Relaxed structures: amorphous SiO2/HfO2 with an oxide layer of 75% Pm and 25% Nb

Each slab has the added oxide between SiO2 below and HfO2 above. Learned potentials melted, quenched and relaxed it. DFT then relaxed only its middle, for up to 12 steps.

A slab (Hf24Nb2O110Pm6Si24), relaxed in r2SCAN:
166
Lattice="10.5 0 0 0 10.5 0 0 0 30" pbc="T T F"
O 8.124 0.929 5.494
O 7.974 6.078 5.638
O 9.106 3.44 5.694
O 7.489 8.835 5.711
O 5.513 0.102 5.807
O 0.269 1.223 5.766
Si 9.298 1.867 6.132
Si 7.098 10.354 6.155
O 2.879 0.58 6.306
O 4.642 2.486 6.398
Si 8.251 4.642 6.416
O 5.643 7.14 6.431
Si 7.268 7.373 6.391
O 6.774 4.021 6.616
O 1.047 9.253 6.57
Si 1.318 0.357 6.686
Si 4.408 0.924 6.69
O 4.247 4.987 6.653
O 2.831 7.26 6.75
Si 5.257 3.793 7.085
Si 4.265 6.544 7.073
Si 1.547 7.996 7.476
O 7.22 0.104 7.767
O 9.171 1.807 7.752
O 9.016 5.047 7.805
O 0.276 7.023 7.759
O 8.074 7.434 7.824
O 1.049 0.831 8.223
O 4.71 0.629 8.28
Si 9.333 6.546 8.379
O 5.75 8.758 8.584
O 5.366 3.629 8.697
O 4.401 6.579 8.695
Si 6.03 10.327 8.821
Si 10.263 1.562 8.904
O 2.059 8.61 8.884
O 2.837 3.448 9.257
O 0.262 2.953 9.585
Si 5.151 7.666 9.633
Si 4.32 3.3 9.849
O 9.345 6.606 9.992
O 9.563 0.65 10.052
O 6.481 0.322 10.284
Si 1.595 3.47 10.327
Si 2.556 8.725 10.414
O 4.398 1.835 10.536
O 4.146 8.561 10.512
O 6.175 6.962 10.636
O 4.6 4.357 11.035
O 1.464 4.925 10.982
O 2.255 10.22 10.967
O 9.878 8.838 11.229
O 1.989 7.523 11.31
Si 5.619 1.167 11.368
Si 9.427 7.297 11.465
Si 9.601 10.409 11.488
O 1.926 2.438 11.575
Si 1.849 0.862 12.024
O 6.325 2.49 12.024
Si 1.536 6.16 12.062
Si 6.561 6.687 12.203
O 0.301 0.599 12.347
Si 5.574 3.947 12.263
O 8.069 7.29 12.334
O 5.053 0.101 12.422
O 6.738 5.055 12.388
O 10.469 6.486 12.405
O 8.352 0.084 12.508
O 5.601 7.259 13.32
O 2.728 0.845 13.396
O 2.386 5.787 13.365
O 4.654 3.853 13.576
Si 4.211 0.194 13.809
Nb 8.534 0.326 14.432
Pm 2.505 3.634 14.426
O 4.967 1.27 14.732
O 4.143 9.354 14.678
O 7.881 1.963 14.761
O 10.301 0.055 14.965
Pm 4.199 6.987 15.054
O 7.481 9.556 15.282
Pm 6.021 3.331 15.379
O 5.976 5.577 15.647
O 2.043 5.154 16.096
Pm 7.607 7.034 16.051
O 1.209 2.58 16.162
O 3.803 3.22 16.246
Pm 5.586 10.431 16.43
O 9.381 5.295 16.472
Hf 0.523 0.786 16.686
O 2.249 7.75 16.688
Hf 0.566 6.245 16.913
O 9.709 7.903 16.893
O 5.537 8.09 16.856
O 2.372 10.338 17.009
O 9.236 1.299 17.192
O 6.183 2.093 17.345
Hf 2.434 3.454 17.662
Pm 9.323 3.34 18.018
Nb 2.325 8.859 18.123
O 0.749 4.769 18.369
O 7.516 7.164 18.403
O 4.334 9.93 18.443
O 4.046 4.737 18.46
O 0.393 9.867 18.452
O 7.295 4.354 18.572
O 7.442 9.716 18.562
O 1.021 2.048 18.69
Hf 9.239 8.454 18.747
Hf 5.527 3.268 18.795
O 0.871 7.376 18.862
Hf 5.749 8.358 18.867
O 3.65 2.245 18.994
O 3.648 7.635 19.15
O 9.096 1.796 19.941
Hf 4.133 0.618 20.045
Hf 0.363 0.716 20.009
Hf 7.528 5.773 19.997
Hf 7.56 0.57 20.088
O 5.94 1.779 20.113
Hf 0.413 5.794 20.128
Hf 4.055 5.867 20.087
O 9.226 7.038 20.186
O 5.842 6.953 20.279
O 2.272 10.218 20.392
O 9.318 4.565 20.48
O 9.283 9.796 20.523
O 5.677 4.513 20.569
O 2.26 4.978 20.603
O 5.753 9.764 20.574
O 0.518 0.533 22.197
O 4.018 0.54 22.194
O 7.518 0.541 22.196
O 0.522 5.783 22.201
O 4.019 5.792 22.198
O 7.517 5.793 22.201
O 0.52 3.257 22.391
O 4.019 3.266 22.394
O 7.522 3.267 22.389
O 0.518 8.507 22.382
O 4.019 8.514 22.396
O 7.518 8.514 22.394
Hf 2.269 4.379 22.684
Hf 5.77 4.383 22.679
Hf 9.272 4.381 22.683
Hf 2.268 9.628 22.675
Hf 5.768 9.631 22.681
Hf 9.269 9.63 22.677
Hf 0.518 1.79 23.782
Hf 4.018 1.793 23.78
Hf 7.519 1.797 23.778
Hf 0.519 7.045 23.78
Hf 4.018 7.043 23.785
Hf 7.518 7.046 23.785
O 2.267 0.498 24.147
O 9.267 0.5 24.149
O 5.766 0.503 24.151
O 2.267 2.939 24.212
O 5.771 2.943 24.204
O 9.269 2.942 24.209
O 2.271 5.75 24.155
O 5.767 5.752 24.153
O 9.269 5.752 24.154
O 2.263 8.192 24.206
O 5.769 8.194 24.213
O 9.272 8.194 24.205

A slab (Hf24Nb2O110Pm6Si24), relaxed in r2SCAN:
166
Lattice="10.5 0 0 0 10.5 0 0 0 30" pbc="T T F"
O 7.371 4.934 5.509
O 4.651 5.591 5.481
O 2.756 3.813 5.717
O 6.246 7.569 5.696
O 1.428 1.684 5.756
O 9.384 2.866 5.751
O 9.777 0.232 6.021
Si 6.162 5.963 5.998
O 4.251 1.66 6.183
Si 10.389 1.69 6.324
Si 8.045 3.649 6.337
Si 3.29 5.213 6.3
O 2.093 6.323 6.312
O 6.211 10.37 6.322
Si 2.782 2.344 6.405
O 6.855 2.518 6.361
O 8.3 8.687 6.469
Si 6.706 8.83 6.642
O 0.492 8.458 6.659
Si 5.757 1.38 6.796
Si 9.676 9.382 6.904
Si 1.117 7.121 7.351
O 6.214 5.723 7.604
O 8.59 4.231 7.777
O 3.717 4.89 7.83
O 10.267 6.33 7.836
O 10.495 1.789 7.956
O 2.528 2.356 8.024
O 6.161 8.542 8.139
O 5.701 1.542 8.409
O 9.468 9.701 8.475
O 0.676 4.146 8.641
Si 9.78 4.975 8.603
Si 5.046 5.304 8.635
O 2.06 7.514 8.622
Si 1.121 2.605 8.798
O 5.227 3.916 9.54
O 5.286 6.609 9.698
Si 6.127 8.068 9.664
Si 5.481 2.306 9.778
Si 9.166 9.027 9.927
O 7.768 8.116 10.037
O 9.347 5.205 10.142
Si 1.771 8.23 10.087
O 2.641 9.652 10.087
O 1.172 2.048 10.284
O 0.125 8.375 10.293
O 4.369 1.31 10.476
O 6.919 2.186 10.539
O 5.249 9.197 10.476
Si 4.011 10.232 10.798
O 8.913 10.192 11.032
O 2.274 7.34 11.309
Si 9.578 4.829 11.722
Si 0.939 2.403 11.837
O 0.45 3.939 11.934
Si 7.277 2.642 12.037
O 8.37 3.806 12.125
O 3.715 10.276 12.411
Si 9.133 0.325 12.481
O 10.346 1.396 12.473
O 2.307 2.09 12.605
O 5.891 3.09 12.683
O 9.63 6.116 12.656
O 7.859 1.33 12.877
O 5.613 7.699 12.913
Pm 3.397 6.776 13.067
Si 3.055 0.899 13.415
O 3.555 4.583 13.496
O 9.283 9.823 13.727
Nb 4.937 3.672 14.225
Pm 9.984 7.607 14.209
O 4.176 1.659 14.309
O 2.02 0.073 14.352
O 6.098 5.172 14.489
Nb 6.134 7.726 14.629
O 1.82 7.146 14.793
O 7.85 7.288 15.327
Pm 8.523 1.598 15.355
O 4.519 7.078 15.363
O 6.173 9.43 15.431
O 6.457 2.53 15.529
O 8.961 3.875 15.619
O 4.455 3.91 16.209
Hf 1.478 10.426 16.245
O 10.052 6.237 16.285
Pm 4.962 0.915 16.44
O 10.484 1.297 16.476
Pm 6.85 4.67 16.515
Hf 2.886 7.245 16.468
O 10.408 8.786 16.488
Si 9.901 4.637 16.67
O 2.983 9.138 16.704
O 2.663 1.561 16.767
O 0.83 4.032 16.991
Si 10.363 7.439 17.386
O 7.812 1.125 17.506
Pm 7.328 8.582 17.513
O 6.271 6.554 17.856
O 1.324 7.068 17.942
Hf 1.135 2.278 17.987
O 8.902 4.731 18
Hf 3.851 3.915 18.067
O 3.434 5.928 18.12
O 5.482 9.775 18.073
O 1.369 0.194 18.444
O 4.882 2.005 18.516
O 9.279 7.392 18.586
O 8.602 9.684 19.126
O 2.38 3.278 19.155
O 5.49 4.283 19.195
Hf 8.545 1.159 19.273
O 10.032 2.59 19.305
Hf 5.708 6.274 19.743
Hf 2.147 6.559 19.827
O 3.406 8.345 19.81
Hf 9.104 4.376 19.931
Hf 5.215 9.556 19.924
O 7.608 2.907 19.986
O 6.598 8.134 19.988
Hf 1.937 9.88 20.076
Hf 5.711 2.461 20.189
O 0.827 8.142 20.201
O 6.744 0.558 20.409
Hf 9.41 8.481 20.385
O 0.262 5.471 20.473
O 7.425 5.534 20.541
O 3.716 0.35 20.587
O 3.803 5.741 20.614
O 0.001 10.43 20.652
O 1.963 1.745 22.19
O 5.457 1.744 22.184
O 8.966 1.747 22.182
O 1.963 6.994 22.186
O 5.46 6.995 22.186
O 8.964 6.998 22.184
O 1.961 4.472 22.38
O 5.458 4.473 22.375
O 8.96 4.475 22.377
O 1.963 9.721 22.378
O 5.459 9.723 22.382
O 8.963 9.727 22.378
Hf 0.214 0.343 22.671
Hf 3.71 0.341 22.675
Hf 7.211 0.34 22.669
Hf 0.21 5.592 22.669
Hf 3.709 5.593 22.671
Hf 7.209 5.592 22.669
Hf 1.96 3.008 23.771
Hf 5.459 3.006 23.765
Hf 8.96 3.006 23.764
Hf 1.961 8.257 23.769
Hf 5.46 8.256 23.77
Hf 8.962 8.259 23.766
O 0.211 1.717 24.141
O 3.712 1.718 24.144
O 7.212 1.717 24.135
O 0.211 6.969 24.138
O 3.71 6.967 24.141
O 7.212 6.967 24.138
O 0.208 4.158 24.195
O 3.71 4.159 24.197
O 7.208 4.156 24.191
O 0.211 9.41 24.196
O 3.709 9.408 24.202
O 7.211 9.408 24.195

A slab (Hf24Nb2O110Pm6Si24), relaxed in r2SCAN:
166
Lattice="10.5 0 0 0 10.5 0 0 0 30" pbc="T T F"
O 0.847 8.879 5.439
O 0.932 1.259 5.655
O 0.265 6.257 5.766
O 2.784 7.264 5.781
Si 1.23 7.497 6.209
Si 0.783 10.255 6.29
O 1.045 3.868 6.36
O 8.918 4.305 6.428
O 5.348 8.243 6.391
O 4.71 5.647 6.519
Si 4.135 7.156 6.638
Si 10.377 4.962 6.673
Si 1.398 2.364 6.784
O 9.794 10.191 6.886
O 8.168 1.87 7.01
O 2.973 2.084 7.085
O 4.761 0.127 7.176
O 6.418 3.913 7.206
O 2.071 10.156 7.308
Si 7.937 3.423 7.383
O 7.31 9.97 7.391
Si 5.804 9.42 7.459
Si 8.584 0.428 7.633
Si 3.33 0.616 7.715
Si 5.347 4.935 7.835
O 1.03 7.616 7.839
O 0.608 2.029 8.165
O 10.328 5.417 8.235
O 3.703 7.353 8.197
O 4.253 4.157 8.744
O 5.888 6.121 8.857
O 8.192 3.64 8.956
Si 0.256 6.779 9.004
O 5.713 8.797 8.963
O 9.165 0.664 9.155
O 3.46 0.611 9.322
Si 4.938 7.411 9.254
O 9.562 7.764 9.631
Si 0.912 2.586 9.693
O 2.334 3.192 9.907
Si 3.816 3.651 10.202
O 10.409 3.733 10.195
O 1.055 6.277 10.308
Si 8.822 3.604 10.425
Si 9.677 0.8 10.647
O 0.705 1.302 10.647
Si 4.304 0.785 10.731
O 5.8 0.104 10.793
O 4.657 2.408 10.804
O 4.427 7.337 10.799
Si 9.208 8.387 11.113
O 8.755 2.061 11.165
O 3.791 4.817 11.323
O 7.619 8.634 11.375
O 9.768 9.903 11.432
O 8.065 4.498 11.465
O 3.426 0.214 11.933
Si 3.829 6.299 11.933
Si 0.808 6.402 11.922
Si 6.653 9.852 11.982
O 10.105 7.496 12.152
O 2.324 6.988 12.295
O 7.46 0.496 12.823
O 0.512 5.111 12.808
Pm 7.529 2.963 13.066
O 5.637 9.301 13.105
Pm 3.418 8.993 13.295
O 4.529 6.409 13.351
O 0.313 2.618 14.311
O 5.664 2.908 14.334
O 8.693 4.44 14.488
Nb 0.063 4.365 14.624
Pm 9.781 0.285 14.777
Pm 6.114 0.469 14.803
O 1.577 9.694 14.816
O 8.076 1.771 15.035
Pm 4.713 4.763 15.079
O 1.484 5.774 15.237
O 7.958 9.445 15.368
O 4.188 9.711 15.354
O 3.069 3.799 16.198
Nb 2.601 9.718 16.351
O 2.902 1.149 16.49
Si 1.571 6.732 16.512
Pm 8.021 3.312 16.566
O 10.216 4.242 16.595
O 2.905 7.694 16.564
O 0.324 7.789 16.595
O 10.096 0.675 16.841
O 6.149 8.028 16.813
Si 7.353 9.123 16.825
O 6.086 4.628 16.888
O 6.58 0.087 17.184
Si 2.862 2.585 17.165
O 1.429 5.989 18.02
O 8.42 8.731 17.989
O 1.623 9.858 18.1
O 1.533 2.667 18.18
O 4.01 2.602 18.398
O 4.054 9.667 18.378
O 6.563 2.544 18.512
O 9.341 2.711 18.538
O 4.03 5.99 18.492
Hf 5.121 7.803 18.48
Hf 10.324 7.888 18.504
Hf 0.11 4.394 18.597
O 9.359 6.033 18.572
Hf 0.145 0.935 18.671
Hf 5.481 4.46 18.808
Hf 5.549 0.655 18.91
O 6.431 6.39 19.134
O 10.094 9.664 19.39
O 6.295 9.175 19.47
O 1.48 7.825 19.878
Hf 2.662 9.614 19.935
Hf 2.69 6.143 19.969
Hf 2.757 2.644 20.111
Hf 7.976 2.596 20.08
O 1.575 4.38 20.084
Hf 8.079 5.967 20.133
Hf 8.177 9.672 20.085
O 1.65 0.939 20.173
O 6.923 0.854 20.33
O 6.857 4.291 20.303
O 3.974 7.858 20.433
O 4.139 0.874 20.475
O 9.352 1.041 20.511
O 4.105 4.302 20.5
O 9.392 4.344 20.502
O 8.983 7.783 20.541
O 2.905 2.619 22.174
O 8.152 2.617 22.17
O 2.9 6.111 22.176
O 8.15 6.111 22.177
O 2.904 9.61 22.177
O 8.152 9.608 22.175
O 0.178 2.613 22.37
O 5.429 2.612 22.366
O 0.176 6.112 22.379
O 5.427 6.111 22.373
O 0.178 9.61 22.373
O 5.428 9.611 22.37
Hf 4.316 0.862 22.659
Hf 9.566 0.862 22.657
Hf 4.312 4.361 22.658
Hf 9.563 4.362 22.663
Hf 4.313 7.859 22.66
Hf 9.563 7.861 22.666
Hf 1.65 2.612 23.758
Hf 6.9 2.612 23.754
Hf 1.649 6.11 23.762
Hf 6.898 6.11 23.761
Hf 1.649 9.61 23.761
Hf 6.898 9.61 23.758
O 2.943 0.864 24.129
O 8.192 0.864 24.124
O 2.941 4.361 24.132
O 8.192 4.36 24.134
O 2.94 7.861 24.131
O 8.19 7.861 24.136
O 0.503 0.863 24.184
O 5.753 0.863 24.183
O 0.5 4.36 24.189
O 5.75 4.36 24.183
O 0.5 7.863 24.193
O 5.75 7.862 24.186
